Relaxed point defects in CN4Ta5 (P63/mmc)

Each is one defect in a periodic cell, named by the atoms that it adds and removes. Nearby atoms may have rearranged, and its site needn't be the most stable one. Unless it was free, the lattice is the bulk crystal's, which may come from another functional.

Cu in place of one Ta atom (C18CuN72Ta89), relaxed in r2SCAN:
180
Lattice="-8.8871 0 0 4.4435 -7.6964 0 0 0 28.5001" pbc="T T T"
C -1.483 -7.693 0.011
C 1.487 -7.693 0.011
C -2.926 -5.11 -0.001
C 0.002 -5.142 0.025
C 2.931 -5.111 -0.001
C -7.394 -2.558 0.025
C -4.442 -2.569 0.011
C -1.49 -2.558 0.025
C 0.002 -0.038 -0.001
Cu -4.441 -5.985 1.075
Ta -1.499 -5.953 1.34
Ta 1.502 -5.953 1.34
Ta -5.941 -3.453 1.34
Ta -2.942 -3.452 1.34
Ta -7.442 -0.854 1.34
Ta -4.442 -0.854 1.348
Ta -1.442 -0.854 1.34
Ta 0.002 -3.42 1.38
N -1.49 -7.69 2.824
N 1.493 -7.69 2.824
N -4.442 -2.577 2.824
N -2.862 -5.073 2.886
N 0.001 -5.12 2.857
N 2.864 -5.073 2.887
N -1.471 -2.57 2.857
N 1.473 -2.57 2.857
N 0.001 -0.114 2.887
Ta -4.443 -5.986 4.134
Ta -1.476 -5.979 4.243
Ta 1.478 -5.979 4.243
Ta -5.931 -3.42 4.243
Ta -2.954 -3.42 4.243
Ta -7.408 -0.861 4.243
Ta -4.443 -0.855 4.237
Ta -1.477 -0.861 4.243
Ta 0.001 -3.42 4.258
N -4.443 -7.687 5.668
N -5.916 -5.135 5.668
N -2.969 -5.135 5.668
N 0.001 -5.132 5.693
N -7.404 -2.564 5.693
N -4.443 -2.562 5.687
N -1.482 -2.564 5.693
N -5.921 -0.001 5.687
N -2.964 -0.001 5.688
Ta -4.443 -5.986 7.094
Ta -1.482 -5.987 7.118
Ta 1.483 -5.987 7.118
Ta -5.923 -3.421 7.118
Ta -2.963 -3.421 7.118
Ta 0.001 -3.42 7.126
Ta -7.405 -0.853 7.118
Ta -4.443 -0.855 7.12
Ta -1.48 -0.853 7.118
N -4.443 -7.693 8.553
N -5.921 -5.132 8.553
N -2.965 -5.132 8.553
N 0.001 -5.132 8.56
N -7.404 -2.565 8.56
N -4.443 -2.565 8.559
N -1.482 -2.565 8.56
N -5.924 0 8.559
N -2.962 0 8.559
Ta -4.443 -5.986 9.994
Ta -1.481 -5.986 9.999
Ta 1.482 -5.986 9.999
Ta -5.924 -3.421 9.999
Ta -2.962 -3.421 9.999
Ta 0.001 -3.42 10.002
Ta -7.405 -0.854 9.999
Ta -4.443 -0.855 10
Ta -1.48 -0.854 9.999
N -4.443 -7.695 11.406
N -5.924 -5.131 11.406
N -2.962 -5.131 11.406
N 0.001 -5.131 11.408
N -7.405 -2.565 11.407
N -4.443 -2.565 11.407
N -1.481 -2.565 11.407
N -5.924 0.001 11.407
N -2.961 0.001 11.407
Ta -4.443 -5.986 12.902
Ta -1.481 -5.986 12.903
Ta 1.482 -5.986 12.903
Ta -5.924 -3.42 12.903
Ta -2.962 -3.42 12.903
Ta 0.001 -3.42 12.904
Ta -7.405 -0.855 12.903
Ta -4.443 -0.855 12.904
Ta -1.48 -0.855 12.903
C -4.442 -7.696 14.249
C -5.923 -5.13 14.249
C -2.961 -5.13 14.249
C 0.001 -5.13 14.25
C -7.405 -2.565 14.25
C -4.442 -2.565 14.25
C -1.48 -2.565 14.25
C -5.924 0.001 14.25
C -2.961 0.001 14.25
Ta -2.961 -6.84 15.595
Ta 0.001 -6.84 15.596
Ta 2.964 -6.84 15.595
Ta -4.442 -4.275 15.595
Ta -1.48 -4.275 15.596
Ta 1.483 -4.275 15.596
Ta -5.923 -1.709 15.596
Ta -2.961 -1.709 15.596
Ta 0.001 -1.709 15.596
N -4.442 -7.695 17.093
N -1.479 -7.695 17.093
N 1.483 -7.695 17.093
N -5.923 -5.13 17.093
N -2.961 -5.13 17.093
N 0.002 -5.13 17.093
N -7.404 -2.565 17.093
N -4.442 -2.564 17.093
N -1.479 -2.565 17.093
Ta -2.961 -6.84 18.5
Ta 0.002 -6.84 18.5
Ta 2.964 -6.84 18.5
Ta -4.442 -4.275 18.5
Ta -1.479 -4.275 18.5
Ta 1.483 -4.275 18.5
Ta -5.923 -1.709 18.5
Ta -2.961 -1.709 18.5
Ta 0.002 -1.709 18.5
N -4.442 -7.695 19.943
N -1.479 -7.695 19.943
N 1.483 -7.695 19.943
N -5.923 -5.13 19.943
N -2.961 -5.13 19.943
N 0.002 -5.13 19.943
N -7.404 -2.564 19.943
N -4.442 -2.564 19.943
N -1.479 -2.564 19.943
Ta -2.96 -6.84 21.383
Ta 0.002 -6.84 21.381
Ta 2.964 -6.84 21.383
Ta -4.442 -4.275 21.383
Ta -1.479 -4.275 21.382
Ta 1.483 -4.275 21.382
Ta -5.923 -1.709 21.381
Ta -2.96 -1.709 21.381
Ta 0.002 -1.709 21.382
N -1.479 -7.695 22.818
N 1.484 -7.695 22.818
N -5.923 -5.129 22.82
N -2.96 -5.129 22.82
N 0.002 -5.13 22.819
N -7.404 -2.564 22.819
N -4.441 -2.565 22.818
N -1.479 -2.564 22.819
N -8.885 0.001 22.82
Ta -2.961 -6.839 24.266
Ta 0.002 -6.84 24.263
Ta 2.966 -6.839 24.266
Ta -4.442 -4.276 24.266
Ta -1.479 -4.274 24.265
Ta 1.483 -4.274 24.265
Ta -5.923 -1.709 24.263
Ta -2.96 -1.709 24.263
Ta 0.002 -1.71 24.265
N -1.482 -7.693 25.662
N 1.486 -7.694 25.662
N -5.924 -5.129 25.674
N -2.959 -5.129 25.674
N 0.002 -5.137 25.661
N -7.397 -2.561 25.661
N -4.442 -2.568 25.662
N -1.486 -2.561 25.661
N -8.885 -0.001 25.674
Ta 0.002 -6.851 27.163
Ta -2.965 -6.838 27.175
Ta 2.969 -6.838 27.175
Ta -4.442 -4.28 27.175
Ta -1.469 -4.269 27.167
Ta 1.474 -4.269 27.167
Ta -5.913 -1.704 27.163
Ta -2.97 -1.704 27.163
Ta 0.002 -1.72 27.167

Cu in place of one C atom (C17CuN72Ta90), relaxed in r2SCAN:
180
Lattice="-8.8871 0 0 4.4435 -7.6964 0 0 0 28.5001" pbc="T T T"
C -2.956 -5.12 0
C 0 -5.131 0.004
C 2.956 -5.12 0
C -1.487 -2.576 0
C 1.487 -2.576 0
C -5.912 0 0
C -2.975 0 0
Cu 0 0 0
Ta -1.486 -5.989 1.338
Ta 1.486 -5.989 1.338
Ta 0 -3.415 1.338
Ta -4.444 -5.866 1.423
Ta -5.923 -3.42 1.35
Ta -2.964 -3.42 1.35
Ta -7.302 -0.915 1.423
Ta -4.444 -0.857 1.35
Ta -1.585 -0.915 1.423
N 0 -5.131 2.849
N -2.957 -5.123 2.877
N 2.957 -5.123 2.877
N -4.444 -2.565 2.869
N -1.486 -2.574 2.877
N 1.486 -2.574 2.877
N -5.915 0 2.877
N -2.972 0 2.877
N 0 0 2.872
Ta -4.444 -5.991 4.276
Ta -1.479 -5.985 4.262
Ta 1.479 -5.985 4.262
Ta -5.925 -3.421 4.265
Ta -2.962 -3.421 4.265
Ta 0 -3.423 4.262
Ta -7.41 -0.853 4.276
Ta -4.444 -0.855 4.265
Ta -1.477 -0.853 4.276
N -1.48 -7.694 5.709
N 1.48 -7.694 5.709
N -2.96 -5.131 5.709
N 0 -5.131 5.705
N 2.96 -5.131 5.709
N -4.444 -2.565 5.708
N -1.48 -2.568 5.709
N 1.48 -2.568 5.709
N 0 0 5.716
Ta -4.444 -5.986 7.143
Ta -1.481 -5.986 7.14
Ta 1.481 -5.986 7.14
Ta -5.925 -3.421 7.141
Ta -2.962 -3.421 7.141
Ta 0 -3.421 7.14
Ta -7.405 -0.855 7.143
Ta -4.444 -0.855 7.141
Ta -1.482 -0.855 7.143
N -2.962 -5.131 8.576
N 0 -5.131 8.575
N 2.962 -5.131 8.576
N -4.444 -2.565 8.575
N -1.481 -2.566 8.576
N 1.481 -2.566 8.576
N -5.925 0 8.576
N -2.963 0 8.576
N 0 0 8.577
Ta -4.444 -5.986 10.015
Ta -1.481 -5.986 10.014
Ta 1.481 -5.986 10.014
Ta -5.925 -3.421 10.014
Ta -2.962 -3.421 10.014
Ta 0 -3.421 10.014
Ta -7.406 -0.855 10.015
Ta -4.444 -0.855 10.014
Ta -1.481 -0.855 10.015
N -2.962 -5.131 11.417
N 0 -5.131 11.416
N 2.962 -5.131 11.417
N -4.444 -2.565 11.416
N -1.481 -2.566 11.417
N 1.481 -2.566 11.417
N -5.925 0 11.417
N -2.962 0 11.417
N 0 0 11.417
Ta -4.444 -5.986 12.909
Ta -1.481 -5.986 12.909
Ta 1.481 -5.986 12.909
Ta -5.925 -3.421 12.909
Ta -2.962 -3.421 12.909
Ta 0 -3.421 12.909
Ta -7.406 -0.855 12.909
Ta -4.444 -0.855 12.909
Ta -1.481 -0.855 12.909
C 0 -5.131 14.25
C -2.962 -5.131 14.25
C 2.962 -5.131 14.25
C -4.444 -2.565 14.25
C -1.481 -2.566 14.25
C 1.481 -2.566 14.25
C -5.925 0 14.25
C -2.962 0 14.25
C 0 0 14.25
Ta -2.962 -6.841 15.591
Ta 0 -6.841 15.591
Ta 2.962 -6.841 15.591
Ta -4.444 -4.276 15.591
Ta -1.481 -4.276 15.591
Ta 1.481 -4.276 15.591
Ta -5.925 -1.71 15.591
Ta -2.962 -1.71 15.591
Ta 0 -1.71 15.591
N -2.962 -5.131 17.083
N 0 -5.131 17.084
N 2.962 -5.131 17.083
N -4.444 -2.565 17.084
N -1.481 -2.566 17.083
N 1.481 -2.566 17.083
N -5.925 0 17.083
N -2.962 0 17.083
N 0 0 17.083
Ta -2.962 -6.841 18.485
Ta 0 -6.841 18.486
Ta 2.962 -6.841 18.485
Ta -4.444 -4.276 18.486
Ta -1.481 -4.276 18.486
Ta 1.481 -4.276 18.486
Ta -5.925 -1.71 18.486
Ta -2.962 -1.71 18.486
Ta 0 -1.71 18.485
N -2.962 -5.131 19.924
N 0 -5.131 19.925
N 2.962 -5.131 19.924
N -4.444 -2.565 19.925
N -1.481 -2.566 19.924
N 1.481 -2.566 19.924
N -5.925 0 19.924
N -2.963 0 19.924
N 0 0 19.923
Ta -2.962 -6.841 21.357
Ta 0 -6.841 21.359
Ta 2.962 -6.841 21.357
Ta -4.444 -4.275 21.36
Ta -1.481 -4.276 21.359
Ta 1.481 -4.276 21.359
Ta -5.924 -1.711 21.36
Ta -2.963 -1.711 21.36
Ta 0 -1.711 21.357
N -5.924 -5.129 22.791
N -2.964 -5.129 22.791
N 0 -5.131 22.792
N -7.403 -2.565 22.791
N -4.444 -2.565 22.795
N -1.484 -2.565 22.791
N -5.923 -0.002 22.791
N -2.964 -0.002 22.791
N 0 0 22.784
Ta -2.967 -6.844 24.224
Ta 0 -6.841 24.235
Ta 2.967 -6.844 24.224
Ta -4.444 -4.273 24.238
Ta -1.481 -4.276 24.235
Ta 1.481 -4.276 24.235
Ta -5.922 -1.712 24.238
Ta -2.965 -1.712 24.238
Ta 0 -1.705 24.224
N -2.958 -5.123 25.623
N 0 -5.131 25.631
N 2.958 -5.123 25.623
N -1.486 -2.574 25.623
N 1.486 -2.574 25.623
N -5.915 0 25.623
N -2.972 0 25.623
N 0 0 25.628
N -4.444 -2.565 25.651
Ta -2.859 -6.781 27.077
Ta 0 -6.839 27.15
Ta 2.859 -6.781 27.077
Ta -1.48 -4.277 27.15
Ta 1.48 -4.277 27.15
Ta 0 -1.83 27.077
Ta -4.444 -4.281 27.162
Ta -5.929 -1.708 27.162
Ta -2.958 -1.708 27.162
C -4.444 -2.565 28.496

Cu in place of one N atom (C18CuN71Ta90), relaxed in r2SCAN:
180
Lattice="-8.8871 0 0 4.4435 -7.6964 0 0 0 28.5001" pbc="T T T"
C 0.002 -5.13 0.012
Ta -4.442 -5.873 1.22
Ta -7.307 -0.91 1.22
Ta -1.577 -0.91 1.22
Ta -1.472 -5.981 1.359
Ta 1.475 -5.981 1.359
Ta -5.926 -3.422 1.357
Ta -2.957 -3.422 1.357
Ta 0.002 -3.428 1.359
Ta -4.442 -0.85 1.357
Cu -8.886 0 2.716
N -5.918 -5.097 2.847
N -2.966 -5.098 2.847
N -7.374 -2.576 2.847
N -4.442 -2.565 2.844
N -1.511 -2.576 2.847
N -5.898 -0.02 2.847
N -2.987 -0.02 2.847
N 0.002 -5.13 2.855
Ta -1.486 -5.989 4.257
Ta 1.489 -5.989 4.257
Ta -4.442 -5.908 4.303
Ta -5.923 -3.42 4.258
Ta -2.961 -3.42 4.258
Ta 0.001 -3.413 4.257
Ta -7.337 -0.893 4.303
Ta -4.442 -0.855 4.258
Ta -1.548 -0.894 4.303
N -1.466 -7.689 5.72
N 1.469 -7.689 5.72
N -2.949 -5.122 5.72
N 0.001 -5.13 5.703
N 2.951 -5.122 5.72
N -4.442 -2.565 5.72
N -1.481 -2.58 5.72
N 1.484 -2.58 5.72
N -8.886 0.001 5.737
Ta -1.477 -5.984 7.146
Ta 1.48 -5.984 7.146
Ta -5.924 -3.42 7.149
Ta -2.96 -3.42 7.149
Ta 0.001 -3.423 7.146
Ta -4.442 -0.854 7.149
Ta -4.442 -5.99 7.152
Ta -7.409 -0.852 7.152
Ta -1.476 -0.852 7.152
N -1.479 -7.695 8.582
N 1.481 -7.695 8.582
N -5.924 -5.13 8.582
N -2.96 -5.13 8.582
N 0.001 -5.13 8.58
N -7.405 -2.566 8.582
N -4.442 -2.565 8.581
N -1.48 -2.566 8.582
N -8.886 0.001 8.587
Ta -4.442 -5.985 10.023
Ta -1.48 -5.985 10.021
Ta 1.482 -5.985 10.021
Ta -5.923 -3.42 10.022
Ta -2.961 -3.42 10.022
Ta 0.001 -3.42 10.021
Ta -7.404 -0.855 10.023
Ta -4.442 -0.855 10.022
Ta -1.481 -0.855 10.023
N -5.924 -5.13 11.425
N -2.961 -5.13 11.425
N 0.001 -5.13 11.424
N -7.405 -2.565 11.425
N -4.442 -2.565 11.425
N -1.48 -2.565 11.425
N -8.886 0.001 11.425
N -5.923 0.001 11.425
N -2.961 0.001 11.425
Ta -4.442 -5.986 12.917
Ta -1.48 -5.986 12.917
Ta 1.482 -5.986 12.917
Ta -5.924 -3.42 12.917
Ta -2.961 -3.42 12.917
Ta 0.001 -3.42 12.917
Ta -7.405 -0.854 12.917
Ta -4.442 -0.854 12.917
Ta -1.48 -0.854 12.917
C -5.924 -5.13 14.258
C -2.961 -5.13 14.258
C 0.001 -5.13 14.258
C -7.405 -2.565 14.258
C -4.442 -2.565 14.258
C -1.48 -2.565 14.258
C -8.886 0.001 14.258
C -5.923 0.001 14.258
C -2.961 0.001 14.258
Ta -2.961 -6.841 15.6
Ta 0.001 -6.841 15.6
Ta 2.964 -6.841 15.6
Ta -4.442 -4.275 15.6
Ta -1.48 -4.275 15.6
Ta 1.482 -4.275 15.6
Ta -5.923 -1.71 15.6
Ta -2.961 -1.71 15.6
Ta 0.001 -1.71 15.6
N -5.923 -5.13 17.092
N -2.961 -5.13 17.092
N 0.001 -5.13 17.092
N -7.405 -2.565 17.092
N -4.442 -2.565 17.092
N -1.48 -2.565 17.092
N -8.886 0.001 17.092
N -5.923 0.001 17.092
N -2.961 0.001 17.092
Ta -2.961 -6.84 18.494
Ta 0.001 -6.84 18.494
Ta 2.964 -6.84 18.494
Ta -4.442 -4.275 18.494
Ta -1.48 -4.275 18.494
Ta 1.483 -4.275 18.494
Ta -5.923 -1.71 18.494
Ta -2.961 -1.71 18.494
Ta 0.001 -1.71 18.494
N -4.442 -7.696 19.933
N -1.48 -7.696 19.933
N 1.483 -7.696 19.933
N -5.923 -5.13 19.933
N -2.961 -5.13 19.933
N 0.001 -5.13 19.933
N -7.404 -2.565 19.933
N -4.442 -2.565 19.933
N -1.48 -2.565 19.933
Ta -2.961 -6.84 21.367
Ta 0.001 -6.84 21.367
Ta 2.964 -6.84 21.367
Ta -4.442 -4.275 21.367
Ta -1.48 -4.275 21.367
Ta 1.483 -4.275 21.367
Ta -5.923 -1.709 21.367
Ta -2.961 -1.709 21.367
Ta 0.001 -1.709 21.367
N -4.442 -7.696 22.799
N 1.483 -7.696 22.8
N -5.923 -5.13 22.8
N -2.961 -5.13 22.8
N 0.002 -5.13 22.798
N -7.405 -2.564 22.8
N -4.442 -2.565 22.801
N -1.479 -2.564 22.8
N -5.924 0.001 22.8
Ta -2.963 -6.841 24.24
Ta 0.002 -6.841 24.24
Ta 2.966 -6.841 24.24
Ta -4.442 -4.276 24.24
Ta -1.48 -4.275 24.24
Ta 1.483 -4.275 24.24
Ta -5.924 -1.709 24.24
Ta -2.96 -1.709 24.24
Ta 0.002 -1.707 24.24
N -4.442 -7.695 25.638
N -5.92 -5.132 25.639
N -2.964 -5.132 25.639
N 0.002 -5.13 25.639
N -7.404 -2.561 25.639
N -4.442 -2.565 25.642
N -1.48 -2.561 25.639
N -5.926 -0.001 25.639
N -2.958 -0.001 25.639
Ta -2.951 -6.835 27.145
Ta 0.002 -6.829 27.13
Ta 2.955 -6.835 27.145
Ta -4.442 -4.263 27.137
Ta -1.47 -4.28 27.13
Ta 1.473 -4.28 27.13
Ta -5.913 -1.715 27.137
Ta -2.971 -1.715 27.136
Ta 0.002 -1.72 27.145
C -4.442 -7.695 28.478
C -1.454 -7.683 28.46
C 1.457 -7.683 28.46
C -2.937 -5.114 28.46
C 2.94 -5.114 28.46
C -4.442 -2.565 28.485
C -1.481 -2.593 28.46
C 1.485 -2.593 28.46
